Relaxed point defects in PdSnSe (P213)

Each is one defect in a periodic cell, named by the atoms that it adds and removes. Nearby atoms may have rearranged, and its site needn't be the most stable one. Unless it was free, the lattice is the bulk crystal's, which may come from another functional.

One Se vacancy (Pd16Se15Sn16), relaxed in r2SCAN+rVV10:
47
Lattice="6.3007 -6.3007 -6.3007 6.3007 6.3007 -6.3007 6.3007 6.3007 6.3007" pbc="T T T"
Sn 11.832 0.758 -8.675
Se 10.238 -2.342 -8.642
Se 10.26 3.937 -8.642
Se 8.684 0.769 -7.07
Sn 13.434 3.938 -7.046
Pd 6.346 0.038 -6.258
Pd 12.644 0.046 -6.263
Pd 9.477 3.116 -6.337
Pd 12.639 6.344 -6.255
Sn 16.493 5.508 -5.576
Se 5.535 -3.941 -5.511
Sn 10.239 -0.745 -5.468
Se 5.516 2.359 -5.5
Se 11.832 2.383 -5.531
Sn 10.227 5.531 -5.542
Se 7.107 -0.758 -3.928
Sn 8.653 2.49 -3.924
Se 7.09 5.535 -3.941
Se 13.371 5.532 -3.918
Pd 6.286 -3.104 -3.155
Pd 6.242 3.195 -3.157
Pd 12.565 3.177 -3.184
Pd 3.144 -0.059 -3.106
Pd 9.37 0.049 -3.117
Pd 9.446 6.286 -3.104
Pd 15.718 6.264 -3.124
Sn 11.809 0.725 -2.409
Sn 5.552 0.751 -2.372
Se 10.26 3.959 -2.363
Sn 11.856 7.133 -2.363
Se 2.359 0.79 -0.766
Se 8.66 0.8 -0.784
Sn 13.36 3.927 -0.769
Se 8.674 7.107 -0.758
Sn 13.326 10.192 -0.793
Sn 7.052 3.928 -0.749
Pd 9.496 3.144 -0.059
Pd 0.018 0.018 0.018
Pd 3.196 3.146 -0.015
Pd 9.484 9.37 0.049
Se 5.543 2.373 0.807
Sn 10.229 5.552 0.751
Sn 2.3 2.3 2.3
Sn 8.79 2.376 2.352
Se 7.101 5.516 2.359
Sn 8.677 8.653 2.49
Pd 6.349 3.184 3.069
